Relaxed structures: Ti5Si3 on In2AsP(001)

The contact is strained to fit the semiconductor's face, in one or more orientations, and the learned potential PET-MAD chose the terminations. DFT then relaxed each cell, with the semiconductor's middle held.

A periodic cell with two interfaces (As30In54P32Si42Ti90), relaxed in r2SCAN:
248
Lattice="0 8.4958 0 -12.742 0 0 3.9956 -0.0541 46.5913" pbc="T T T"
As -10.618 0 1.5
As -6.371 0 1.5
As -2.124 0 1.5
As -10.618 4.248 1.5
As -6.371 4.248 1.5
As -2.124 4.248 1.5
In -10.618 2.124 3.048
In -6.371 2.124 3.048
In -2.124 2.124 3.048
In -10.618 6.372 3.048
In -6.371 6.372 3.048
In -2.124 6.372 3.048
P -8.495 2.124 4.501
P -4.247 2.124 4.501
P 0 2.124 4.501
P -8.495 6.372 4.501
P -4.247 6.372 4.501
P 0 6.372 4.501
In -8.495 0 5.954
In -4.247 0 5.954
In 0 0 5.954
In -8.495 4.248 5.954
In -4.247 4.248 5.954
In 0 4.248 5.954
As -10.618 0 7.501
As -6.371 0 7.501
As -2.124 0 7.501
As -10.618 4.248 7.501
As -6.371 4.248 7.501
As -2.124 4.248 7.501
In -2.117 6.337 9.046
In -6.383 6.405 9.047
In -10.621 2.123 9.069
In -6.35 2.125 9.08
In -2.15 2.122 9.081
In -10.615 6.372 9.076
P -0.004 1.764 10.518
P -8.496 2.482 10.517
P 0.007 5.973 10.499
P -4.25 6.362 10.477
P -8.501 6.769 10.509
P -4.25 2.113 10.615
In -7.937 4.74 11.91
In -0.566 7.994 11.907
In -4.697 4.296 12.001
In -3.803 8.421 12.003
In -8.384 0.448 12.082
In -0.113 3.807 12.071
As -10.779 4.585 13.968
As -1.905 5.305 13.96
As -6.585 7.398 13.963
As -10.454 8.111 13.971
As -2.321 1.842 14.091
As -6.163 2.365 14.089
Ti -4.245 6.351 14.273
Ti -6.381 4.885 14.355
Ti -2.11 7.817 14.355
Ti -0.01 0.757 14.471
Ti -10.614 2.1 14.469
Ti -8.478 3.444 14.461
Ti -8.929 6.276 14.84
Ti 0.44 6.424 14.84
Ti -4.653 0.651 14.911
Ti -3.835 3.555 14.908
Ti -8.058 0.665 14.986
Ti -0.429 3.539 14.986
Si -4.904 5.073 16.546
Si -3.584 7.625 16.547
Si 0.698 2.012 16.616
Si -9.184 2.193 16.615
Ti -10.611 4.38 16.615
Si -7.82 4.835 16.558
Ti -2.088 5.489 16.611
Ti -6.402 7.207 16.612
Si -0.672 7.86 16.561
Ti -10.621 8.32 16.617
Ti -2.129 1.536 16.668
Ti -6.36 2.667 16.667
Ti -4.713 0.674 18.234
Ti -3.777 3.527 18.233
Ti 0.466 6.344 18.233
Ti -8.955 6.352 18.233
Ti -8.018 0.694 18.268
Ti -0.472 3.507 18.269
Ti -0.006 0.682 18.729
Ti -8.483 3.52 18.729
Ti -4.245 6.348 18.718
Ti -10.615 2.1 18.818
Ti -6.365 4.933 18.769
Ti -2.124 7.764 18.769
Si -2.34 1.744 19.194
Si -6.151 2.456 19.194
Si -10.814 4.584 19.173
Si -1.919 5.288 19.175
Si -6.57 7.409 19.175
Si -10.417 8.112 19.173
Si -8.689 1.749 20.603
Si 0.2 2.451 20.603
Si -4.451 4.571 20.585
Si -8.282 5.298 20.587
Si -0.207 7.397 20.586
Si -4.038 8.126 20.584
Ti -6.367 0.683 21.048
Ti -4.245 2.101 20.991
Ti -2.122 3.518 21.047
Ti 0.006 4.926 20.976
Ti -10.616 6.348 21.042
Ti -8.495 7.769 20.976
Ti -1.65 0.687 21.5
Ti 1.655 0.674 21.498
Ti -10.145 3.526 21.498
Ti -6.839 3.514 21.501
Ti -2.596 6.339 21.494
Ti -5.893 6.357 21.494
Ti -8.501 1.539 23.183
Si -5.689 2.014 23.177
Si -2.8 2.186 23.175
Ti 0.014 2.661 23.183
Ti -4.254 4.37 23.175
Si -1.438 4.845 23.171
Si 1.448 5.022 23.172
Ti -8.48 5.495 23.176
Ti -0.006 7.202 23.177
Si -9.936 7.674 23.171
Si -7.05 7.85 23.172
Ti -4.235 8.325 23.173
Ti -10.141 3.522 24.849
Ti -2.594 6.339 24.849
Ti -5.894 6.354 24.849
Ti -1.648 0.686 24.851
Ti 1.658 0.679 24.851
Ti -6.844 3.511 24.856
Ti -6.368 0.688 25.301
Ti -2.12 3.512 25.299
Ti 2.126 6.35 25.301
Ti -4.243 2.097 25.361
Ti 0.004 4.928 25.357
Ti -8.494 7.769 25.356
Si -8.698 1.744 25.772
Si 0.208 2.451 25.773
Si -4.454 4.567 25.768
Si -8.283 5.3 25.771
Si -0.2 7.404 25.772
Si -4.037 8.122 25.762
Si -2.324 1.738 27.159
Si -6.157 2.46 27.167
Si 1.925 4.575 27.152
Si -1.919 5.283 27.155
Si -6.583 7.41 27.151
Si -10.411 8.125 27.158
Ti 2.133 2.103 27.599
Ti -8.488 3.527 27.645
Ti -6.37 4.935 27.603
Ti -4.248 6.346 27.628
Ti -2.118 7.755 27.59
Ti 0.003 0.674 27.666
Ti -8.013 0.701 28.106
Ti -4.71 0.678 28.095
Ti -3.778 3.51 28.106
Ti -0.479 3.504 28.086
Ti 0.48 6.344 28.096
Ti -8.973 6.351 28.104
Ti -2.134 1.517 29.692
Ti -6.345 2.687 29.708
Ti 2.106 4.39 29.682
Ti -2.103 5.479 29.692
Ti -6.396 7.204 29.67
Ti 2.16 8.323 29.69
Si 0.644 2.043 29.782
Si -9.103 2.22 29.806
Si -7.864 4.866 29.821
Si -4.876 5.043 29.796
Si -3.598 7.646 29.776
Si -0.664 7.783 29.827
Ti -4.724 0.688 31.445
Ti -8.063 0.752 31.63
Ti -3.792 3.547 31.559
Ti -0.452 3.477 31.672
Ti -8.888 6.349 31.754
Ti -0.049 0.699 31.89
Ti 2.121 2.13 31.924
Ti 0.366 6.409 31.913
Ti -8.442 3.546 32.015
Ti -6.357 4.976 32.011
Ti -4.261 6.373 32.005
Ti -2.18 7.76 31.993
P 1.953 4.601 32.099
P -6.527 7.446 32.102
P 2.301 8.177 32.146
P -2.402 1.704 32.154
P -6.147 2.468 32.203
P -1.981 5.301 32.159
P 0.396 2.204 33.696
P -7.885 5.034 33.96
In -4.463 4.79 34.398
In -4.277 7.934 34.406
In -9.645 2.981 34.454
In -8.583 7.694 34.499
In -0.174 8.003 34.527
In -0.261 4.659 34.58
As -6.465 -0.037 35.938
As -6.604 4.341 35.94
As -2.449 4.242 36.034
As 2.005 8.36 36.025
As -2.287 8.451 36.092
As 1.765 4.194 36.293
In -6.651 2.102 37.542
In -2.367 2.104 37.596
In -2.383 6.332 37.633
In -6.609 6.4 37.619
In 1.847 1.98 37.671
In 1.904 6.374 37.702
P -8.746 2.07 39.09
P -4.499 2.07 39.09
P -0.252 2.07 39.09
P -8.746 6.318 39.09
P -4.499 6.318 39.09
P -0.252 6.318 39.09
In -8.746 4.194 40.543
In -4.499 4.194 40.543
In -0.252 4.194 40.543
In -8.746 8.442 40.543
In -4.499 8.442 40.543
In -0.252 8.442 40.543
As -6.623 4.194 42.091
As -2.375 4.194 42.091
As 1.872 4.194 42.091
As -6.623 8.442 42.091
As -2.375 8.442 42.091
As 1.872 8.442 42.091
In -6.623 2.07 43.639
In -2.375 2.07 43.639
In 1.872 2.07 43.639
In -6.623 6.318 43.639
In -2.375 6.318 43.639
In 1.872 6.318 43.639
P -8.746 2.07 45.091
P -4.499 2.07 45.091
P -0.252 2.07 45.091
P -8.746 6.318 45.091
P -4.499 6.318 45.091
P -0.252 6.318 45.091
In -8.746 -0.054 46.544
In -4.499 -0.054 46.544
In -0.252 -0.054 46.544
In -8.746 4.194 46.544
In -4.499 4.194 46.544
In -0.252 4.194 46.544

A periodic cell with two interfaces (As26In45P25Si24Ti49), relaxed in r2SCAN:
169
Lattice="-8.4947 4.2479 0 -4.2473 -8.4958 0 -0.4487 -4.5518 41.5375" pbc="T T T"
As -10.618 -4.248 1.5
As -6.371 -4.248 1.5
As -2.124 -4.248 1.5
As -6.371 0 1.5
As -2.124 0 1.5
In -6.371 -6.372 3.049
In -10.618 -2.124 3.049
In -6.371 -2.124 3.049
In -2.124 -2.124 3.049
In -6.371 2.124 3.049
P -8.495 -6.372 4.501
P -4.247 -6.372 4.501
P -8.495 -2.124 4.501
P -4.247 -2.124 4.501
P -8.495 2.124 4.501
In -4.247 -8.496 5.954
In -8.495 -4.248 5.954
In -4.247 -4.248 5.954
In -8.495 0 5.954
In -4.247 0 5.954
As -10.618 -4.248 7.501
As -6.371 -4.248 7.501
As -2.124 -4.248 7.501
As -6.371 0 7.501
As -2.124 0 7.501
In -6.457 -6.374 9.042
In -10.513 -6.345 9.042
In -6.379 -2.157 9.058
In -10.571 -2.118 9.058
In -2.169 -2.127 9.056
P -4.294 -6.319 10.402
P -8.456 2.169 10.359
P -8.474 -2.183 10.567
P -4.274 -2.058 10.569
P -8.475 -6.268 10.651
In -7.827 0.074 11.688
In -4.287 -8.448 11.83
In -4.486 -4.212 11.958
In -4.635 0.113 12.149
In -8.532 -4.183 12.356
As -2.07 -0.989 13.182
As -3.57 -5.859 13.848
As -11.48 -5.72 13.948
As -5.826 -2.182 13.99
As -9.279 -0.528 13.993
Ti -6.67 0.258 14.333
As -6.752 -6.627 14.56
Ti -4.578 -7.934 14.906
Ti -8.965 -5.566 15.046
Ti -8.214 -2.561 14.99
Ti -1.127 -2.502 14.971
Ti -3.673 -0.421 15.026
Ti -5.433 -4.503 15.101
Ti -2.39 -5.229 16.034
Si -10.372 -3.596 16.123
Si -3.476 -2.846 16.181
Ti -11.722 -5.994 16.503
Ti -6.046 -1.778 16.538
Si -8.184 -0.132 16.452
Si -9.561 -7.644 16.609
Si -5.727 -9.164 16.878
Si -7.362 -4.169 16.861
Ti -6.816 -6.763 17.179
Ti -3.644 -7.498 17.937
Ti -9.58 -5.351 17.958
Ti -4.73 -4.201 17.958
Ti -1.364 -3.133 17.992
Ti -8.774 -2.136 17.987
Ti -3.964 -0.986 17.984
Ti -6.726 0.372 18.832
Si -12.055 -5.716 19.062
Si -6.158 -2.192 19.081
Ti -6.071 -8.846 19.422
Si -8.255 -7.199 19.383
Ti -7.5 -4.58 19.435
Si -5.328 -6.233 19.475
Si -10.019 -3.476 19.798
Si -3.155 -2.753 19.807
Ti -2.606 -5.329 20.056
Ti -3.997 -8.081 20.892
Ti -9.942 -5.938 20.898
Ti -5.37 -3.96 20.901
Ti -0.51 -2.805 20.906
Ti -7.935 -1.867 20.902
Ti -4.607 -0.738 20.889
Ti -6.743 -6.709 21.739
Si -6.2 -9.288 21.979
Si -7.861 -4.323 22.002
Si -4.046 -5.813 22.31
Ti -3.293 -3.194 22.35
Ti -10.375 -3.211 22.375
Si -9.605 -0.588 22.415
Si -11.717 -5.598 22.733
Si -5.809 -2.078 22.728
Ti -6.904 0.324 22.963
Ti -7.983 -8.88 23.787
Ti -4.655 -7.839 23.848
Ti -9.067 -5.677 23.832
Ti -5.756 -4.54 23.816
Ti -1.177 -2.56 23.83
Ti -8.313 -2.464 23.869
Ti -2.577 -5.307 24.598
Si -10.505 -3.671 24.947
Si -3.659 -2.85 24.864
Si -8.312 -0.165 25.199
Si -9.702 -7.693 25.311
Ti -11.845 -6.041 25.297
Ti -6.16 -1.792 25.272
Si -5.912 -9.188 25.637
Si -7.481 -4.213 25.696
Ti -7.001 -6.805 25.775
Ti -4.82 -4.136 26.733
Ti -8.275 -9.528 26.797
Ti -3.86 -7.614 26.758
Ti -9.708 -5.358 26.792
Ti -1.516 -3.132 26.799
Ti -8.949 -2.181 26.838
P -2.719 -5.442 27.055
Ti -11.046 -8.207 27.513
P -6.467 -2.351 27.647
P -12.063 -5.907 27.732
P -8.43 -7.17 27.789
Ti -7.178 -4.769 28.238
P -3.312 -2.704 28.39
In -9.629 -3.705 29.222
In -9.101 -0.676 29.312
In -4.71 -8.304 29.452
In -4.558 -4.957 29.483
In -8.826 -9.113 29.668
As -7.004 -4.584 30.834
As -6.884 -0.282 30.89
As -6.711 -8.801 31.118
As -2.53 -4.644 31.116
As -11.188 -4.517 31.131
In -6.822 -2.458 32.486
In -6.808 -10.957 32.601
In -11.054 -6.709 32.558
In -6.839 -6.621 32.568
In -2.57 -6.712 32.677
P -4.696 -10.924 34.037
P -8.943 -6.676 34.037
P -4.696 -6.676 34.037
P -8.943 -2.428 34.037
P -4.696 -2.428 34.037
In -8.943 -8.8 35.49
In -4.696 -8.8 35.49
In -8.943 -4.552 35.49
In -4.696 -4.552 35.49
In -8.943 -0.304 35.49
As -11.067 -8.8 37.037
As -6.82 -8.8 37.037
As -11.067 -4.552 37.037
As -6.82 -4.552 37.037
As -2.572 -4.552 37.037
In -6.82 -10.924 38.585
In -11.067 -6.676 38.585
In -6.82 -6.676 38.585
In -2.572 -6.676 38.585
In -6.82 -2.428 38.585
P -4.696 -10.924 40.038
P -8.943 -6.676 40.038
P -4.696 -6.676 40.038
P -8.943 -2.428 40.038
P -4.696 -2.428 40.038
In -8.943 -8.8 41.491
In -4.696 -8.8 41.491
In -8.943 -4.552 41.491
In -4.696 -4.552 41.491
In -8.943 -0.304 41.491
